Relaxed structures from a DFT study of the ligand transfer F* + HBr → Br* + HF, which hands Br to a top Zr atom (originally bonded to 5 F and 3 O) on fluorinated monoclinic ZrO2(-111), with 18.0 F per nm²

They can include metastable forms and reference structures, such as a clean host or a free molecule. Learned potentials proposed many of the starting structures, and made any amorphous part.

A slab (BrF48HO48Zr36), relaxed in r2SCAN+rVV10 with the first 48 atoms held:
134
Lattice="11.9703 0 0 -4.9808 11.1149 0 0 0 25" pbc="T T F"
F 9.416 1.998 6.005
F 3.769 5.708 6.004
F -1.879 9.416 6
F 6.556 1.361 6.582
F 0.907 5.067 6.582
F 7.224 8.771 6.582
F 2.499 2.951 6.812
F 8.819 6.657 6.812
F 3.168 10.36 6.813
F -0.054 2.424 6.918
F 6.268 6.127 6.92
F 0.618 9.832 6.919
F 1.662 0.015 7.116
F 7.983 3.722 7.116
F 2.332 7.427 7.116
F 10.669 0.321 7.457
F 5.018 4.027 7.457
F -0.633 7.733 7.457
Zr 9.733 2.516 7.792
Zr 4.082 6.221 7.793
Zr -1.568 9.925 7.79
O 4.276 0.652 7.855
O -1.375 4.358 7.854
O 4.945 8.062 7.856
Zr 6.382 0.217 8.083
Zr 0.73 3.923 8.081
Zr 7.05 7.628 8.082
Zr 3.832 2.529 8.253
Zr -1.818 6.235 8.253
Zr 4.502 9.94 8.254
F 8.421 0.907 8.529
F 2.77 4.612 8.528
F -2.88 8.319 8.529
Zr 0.496 0.382 8.725
Zr 6.815 4.087 8.724
Zr 1.165 7.793 8.724
F 1.828 2.098 8.913
F 8.149 5.802 8.914
F 2.499 9.507 8.915
O 5.924 2.207 8.965
O 0.273 5.912 8.964
O 6.593 9.617 8.966
O -0.662 2.122 9.224
O 5.658 5.827 9.225
O 0.008 9.533 9.225
O 8.57 3.279 9.473
O 2.92 6.984 9.473
O -2.73 10.69 9.473
O 3.852 2.962 10.196
O -1.799 6.673 10.196
O 4.522 10.374 10.209
O 6.663 0.243 10.525
O 1.003 3.943 10.506
O 7.322 7.656 10.516
O 0.223 0.289 10.842
O 6.545 3.99 10.839
O 0.894 7.701 10.839
Zr 5.557 2.02 11.127
Zr -0.093 5.723 11.122
Zr 6.222 9.433 11.14
O 4.252 0.463 11.308
Zr -0.284 2.363 11.336
O -1.402 4.167 11.3
Zr 6.036 6.068 11.334
O 4.921 7.872 11.322
Zr 0.389 9.775 11.338
Zr 8.609 3.543 11.539
Zr 2.954 7.24 11.542
Zr -2.693 10.952 11.543
O 9.721 1.736 11.566
O 4.07 5.44 11.556
O -1.576 9.148 11.567
Zr 2.77 3.883 11.745
Zr -2.877 7.588 11.745
Zr 8.43 0.173 11.771
O 1.78 1.909 12.031
O 8.096 5.615 12.028
O 2.457 9.312 12.038
O 7.325 1.956 12.384
O 1.664 5.659 12.358
O -3.975 9.371 12.37
O 4.477 2.939 12.676
O -1.174 6.632 12.677
O 5.144 10.343 12.721
O -0.246 2.646 13.4
O 6.059 6.314 13.404
O 0.427 10.045 13.401
O 2.659 0.084 13.662
O 8.986 3.799 13.651
O 3.312 7.45 13.656
O 2.402 3.702 13.897
O -3.245 7.393 13.891
O 3.068 11.094 13.93
F 0.174 0.121 13.953
F 6.5 3.807 13.966
F 0.841 7.513 13.962
Zr 1.511 1.828 14.139
Zr 7.831 5.527 14.141
Zr 2.179 9.22 14.138
F 6.252 8.667 14.345
F 5.54 1.297 14.351
F -0.096 4.989 14.361
Zr 4.487 3.37 14.627
Zr -1.156 7.063 14.623
Zr 7.6 1.986 14.749
Zr 5.184 10.775 14.681
Zr 1.953 5.691 14.793
Zr -3.677 9.385 14.778
O 9.701 1.55 14.959
O 4.054 5.25 15.028
O -1.566 8.95 14.974
Zr -1.413 3.391 15.096
Zr 4.914 7.088 15.092
Zr -0.733 10.802 15.109
F 3.29 1.881 15.43
F -2.352 5.573 15.431
F 3.999 9.215 15.355
F 0.334 2.158 15.753
F 6.669 5.892 15.757
F 1.027 9.596 15.757
F 8.401 3.445 15.963
F 2.75 7.165 15.985
F 6.659 10.294 16.02
F -2.838 10.839 15.989
F 5.805 2.986 16.073
F 0.192 6.656 16.064
F 7.344 0.887 16.275
F 1.778 4.526 16.283
F 8.18 8.206 16.274
F 4.588 0.207 16.891
F -1.09 3.882 16.89
F 5.271 7.65 16.871
Br 4.447 11.002 17.935
H 5.569 10.182 18.245

A slab (BrF48HO48Zr36), relaxed in r2SCAN+rVV10 with the first 48 atoms held:
134
Lattice="11.9703 0 0 -4.9808 11.1149 0 0 0 25" pbc="T T F"
F 9.416 1.998 6.005
F 3.769 5.708 6.004
F -1.879 9.416 6
F 6.556 1.361 6.582
F 0.907 5.067 6.582
F 7.224 8.771 6.582
F 2.499 2.951 6.812
F 8.819 6.657 6.812
F 3.168 10.36 6.813
F -0.054 2.424 6.918
F 6.268 6.127 6.92
F 0.618 9.832 6.919
F 1.662 0.015 7.116
F 7.983 3.722 7.116
F 2.332 7.427 7.116
F 10.669 0.321 7.457
F 5.018 4.027 7.457
F -0.633 7.733 7.457
Zr 9.733 2.516 7.792
Zr 4.082 6.221 7.793
Zr -1.568 9.925 7.79
O 4.276 0.652 7.855
O -1.375 4.358 7.854
O 4.945 8.062 7.856
Zr 6.382 0.217 8.083
Zr 0.73 3.923 8.081
Zr 7.05 7.628 8.082
Zr 3.832 2.529 8.253
Zr -1.818 6.235 8.253
Zr 4.502 9.94 8.254
F 8.421 0.907 8.529
F 2.77 4.612 8.528
F -2.88 8.319 8.529
Zr 0.496 0.382 8.725
Zr 6.815 4.087 8.724
Zr 1.165 7.793 8.724
F 1.828 2.098 8.913
F 8.149 5.802 8.914
F 2.499 9.507 8.915
O 5.924 2.207 8.965
O 0.273 5.912 8.964
O 6.593 9.617 8.966
O -0.662 2.122 9.224
O 5.658 5.827 9.225
O 0.008 9.533 9.225
O 8.57 3.279 9.473
O 2.92 6.984 9.473
O -2.73 10.69 9.473
O 3.852 2.962 10.197
O -1.798 6.673 10.196
O 4.522 10.373 10.209
O 6.662 0.244 10.525
O 1.004 3.945 10.509
O 7.323 7.657 10.515
O 0.222 0.288 10.842
O 6.545 3.989 10.839
O 0.893 7.7 10.839
Zr 5.555 2.02 11.128
Zr -0.092 5.724 11.123
Zr 6.224 9.432 11.139
O 4.252 0.462 11.31
Zr -0.285 2.362 11.336
O -1.402 4.167 11.301
Zr 6.035 6.068 11.333
O 4.921 7.872 11.318
Zr 0.389 9.774 11.34
Zr 8.61 3.543 11.538
Zr 2.954 7.243 11.543
Zr -2.693 10.951 11.544
O 9.721 1.736 11.567
O 4.068 5.441 11.555
O -1.576 9.148 11.566
Zr 2.77 3.884 11.746
Zr -2.877 7.589 11.744
Zr 8.429 0.17 11.769
O 1.779 1.908 12.03
O 8.096 5.614 12.024
O 2.454 9.312 12.037
O 7.324 1.955 12.386
O 1.665 5.662 12.363
O -3.975 9.371 12.37
O 4.476 2.941 12.676
O -1.174 6.632 12.677
O 5.144 10.339 12.72
O -0.247 2.645 13.399
O 6.057 6.312 13.4
O 0.428 10.044 13.404
O 2.66 0.085 13.662
O 8.977 3.796 13.654
O 3.322 7.467 13.655
O 2.398 3.7 13.897
O -3.246 7.393 13.887
O 3.067 11.091 13.923
F 0.175 0.118 13.952
F 6.497 3.805 13.968
F 0.84 7.511 13.964
Zr 1.509 1.827 14.139
Zr 7.826 5.53 14.136
Zr 2.181 9.219 14.146
F 5.536 1.3 14.348
F 6.242 8.663 14.348
F -0.102 4.987 14.359
Zr 4.485 3.37 14.629
Zr -1.161 7.061 14.624
Zr 7.602 1.984 14.733
Zr 5.185 10.771 14.677
Zr 1.946 5.688 14.791
Zr -3.679 9.381 14.783
O 9.7 1.547 14.937
O 4.045 5.251 15.022
O -1.569 8.95 14.974
Zr -1.416 3.388 15.098
Zr 4.908 7.088 15.097
Zr -0.734 10.801 15.106
F 3.286 1.881 15.431
F -2.359 5.57 15.429
F 3.991 9.24 15.396
F 0.325 2.152 15.752
F 6.667 5.888 15.754
F 1.021 9.588 15.763
F 8.408 3.421 15.971
F 2.733 7.173 15.972
F 6.656 10.286 16.019
F -2.838 10.835 15.99
F 5.802 2.988 16.076
F 0.182 6.648 16.066
F 7.332 0.869 16.256
F 1.771 4.524 16.282
F 8.182 8.189 16.267
F 4.594 0.217 16.886
F -1.087 3.886 16.888
F 5.238 7.605 16.885
Br 9.73 0.061 18.015
H 8.417 0.606 18.107

A slab (BrF47O48Zr36), relaxed in r2SCAN+rVV10 with the first 48 atoms held:
132
Lattice="11.9703 0 0 -4.9808 11.1149 0 0 0 25" pbc="T T F"
F 9.416 1.998 6.005
F 3.769 5.708 6.004
F -1.879 9.416 6
F 6.556 1.361 6.582
F 0.907 5.067 6.582
F 7.224 8.771 6.582
F 2.499 2.951 6.812
F 8.819 6.657 6.812
F 3.168 10.36 6.813
F -0.054 2.424 6.918
F 6.268 6.127 6.92
F 0.618 9.832 6.919
F 1.662 0.015 7.116
F 7.983 3.722 7.116
F 2.332 7.427 7.116
F 10.669 0.321 7.457
F 5.018 4.027 7.457
F -0.633 7.733 7.457
Zr 9.733 2.516 7.792
Zr 4.082 6.221 7.793
Zr -1.568 9.925 7.79
O 4.276 0.652 7.855
O -1.375 4.358 7.854
O 4.945 8.062 7.856
Zr 6.382 0.217 8.083
Zr 0.73 3.923 8.081
Zr 7.05 7.628 8.082
Zr 3.832 2.529 8.253
Zr -1.818 6.235 8.253
Zr 4.502 9.94 8.254
F 8.421 0.907 8.529
F 2.77 4.612 8.528
F -2.88 8.319 8.529
Zr 0.496 0.382 8.725
Zr 6.815 4.087 8.724
Zr 1.165 7.793 8.724
F 1.828 2.098 8.913
F 8.149 5.802 8.914
F 2.499 9.507 8.915
O 5.924 2.207 8.965
O 0.273 5.912 8.964
O 6.593 9.617 8.966
O -0.662 2.122 9.224
O 5.658 5.827 9.225
O 0.008 9.533 9.225
O 8.57 3.279 9.473
O 2.92 6.984 9.473
O -2.73 10.69 9.473
O 3.858 2.957 10.202
O -1.8 6.676 10.194
O 4.52 10.375 10.212
O 6.671 0.246 10.537
O 1.007 3.941 10.505
O 7.314 7.665 10.517
O 0.22 0.291 10.843
O 6.547 3.989 10.841
O 0.892 7.696 10.838
Zr 5.564 2.015 11.128
Zr -0.096 5.725 11.124
Zr 6.21 9.441 11.158
O 4.258 0.461 11.307
Zr -0.276 2.363 11.334
O -1.402 4.172 11.3
Zr 6.034 6.073 11.331
O 4.912 7.869 11.32
Zr 0.391 9.772 11.335
Zr 8.614 3.551 11.532
Zr 2.952 7.229 11.543
Zr -2.695 10.952 11.54
O 9.728 1.744 11.559
O 4.073 5.427 11.561
O -1.579 9.15 11.558
Zr -2.883 7.601 11.742
Zr 8.445 0.172 11.781
Zr 2.771 3.87 11.751
O 1.796 1.898 12.029
O 8.094 5.63 12.016
O 2.451 9.299 12.043
O 7.342 1.967 12.399
O 1.663 5.642 12.357
O -3.984 9.383 12.372
O 4.496 2.916 12.694
O -1.186 6.64 12.678
O 5.12 10.327 12.743
O -0.185 2.697 13.379
O 6.062 6.342 13.401
O 0.401 10.015 13.397
O 8.957 3.821 13.646
O 2.661 0.082 13.656
O 3.293 7.407 13.659
O 2.436 3.686 13.901
O -3.25 7.421 13.897
F 0.84 7.495 13.95
O 3.017 11.091 13.922
F 0.153 0.118 14.01
F 6.508 3.828 13.956
Zr 1.518 1.82 14.149
Zr 7.833 5.563 14.125
Zr 2.172 9.198 14.134
F -0.09 5.013 14.342
F 5.616 1.248 14.371
F 6.248 8.691 14.398
Zr 4.535 3.345 14.633
Zr -1.154 7.091 14.624
O 9.75 1.623 14.68
Zr 7.668 2.018 14.699
Zr 5.114 10.803 14.736
Zr 1.972 5.673 14.771
Zr -3.716 9.409 14.804
O 4.086 5.214 15.039
O -1.614 8.963 15.024
Zr -1.38 3.433 15.072
Zr 4.912 7.078 15.108
Zr -0.738 10.788 15.082
F 3.988 9.147 15.331
F 3.33 1.867 15.425
F -2.34 5.587 15.414
F 0.308 2.16 15.74
F 0.975 9.523 15.736
F 6.685 5.886 15.755
F 5.962 2.873 16.031
F 8.485 3.424 15.958
F 2.749 7.117 15.993
F -2.909 10.898 15.973
F 0.173 6.662 16.063
F 6.484 10.377 16.125
F 1.763 4.512 16.261
F 8.106 8.254 16.302
F 4.621 0.209 16.857
Br 8.094 0.501 16.869
F -1.065 3.89 16.875
F 5.235 7.575 16.9
